Relaxed crystal structures

ZnMo2Re2S8 (Imm2), relaxed in r2SCAN:
{"group": "Imm2", "cell": {"a": 6.821, "b": 6.868, "c": 9.688}, "sites": [["Zn", "2a", 0, 0, 0], ["Mo", "4d", 0, 0.2038, 0.4019], ["Re", "4c", 0.2059, 0, 0.6068], ["S", "4c", 0.2697, 0, 0.3708], ["S", "4c", 0.2707, 0, 0.8639], ["S", "4d", 0, 0.2656, 0.6388], ["S", "4d", 0, 0.2757, 0.137]]}

ZnS (Pmn21), relaxed in r2SCAN:
{"group": "Pmn2_1", "cell": {"a": 3.825, "b": 13.243, "c": 6.314}, "sites": [["Zn", "2a", 0, 0.034, 0.18], ["S", "2a", 0, 0.0409, 0.8074], ["Zn", "2a", 0, 0.218, 0.8523], ["S", "2a", 0, 0.2117, 0.226], ["Zn", "2a", 0, 0.7085, 0.8497], ["S", "2a", 0, 0.7053, 0.2212], ["Zn", "2a", 0, 0.5396, 0.3512], ["S", "2a", 0, 0.5418, 0.7233]]}

ZnS (I-43d), relaxed in r2SCAN:
{"group": "I-43d", "cell": {"a": 7.697}, "sites": [["Zn", "12a", 0.375, 0, 0.25], ["S", "12b", 0.875, 0, 0.25]]}
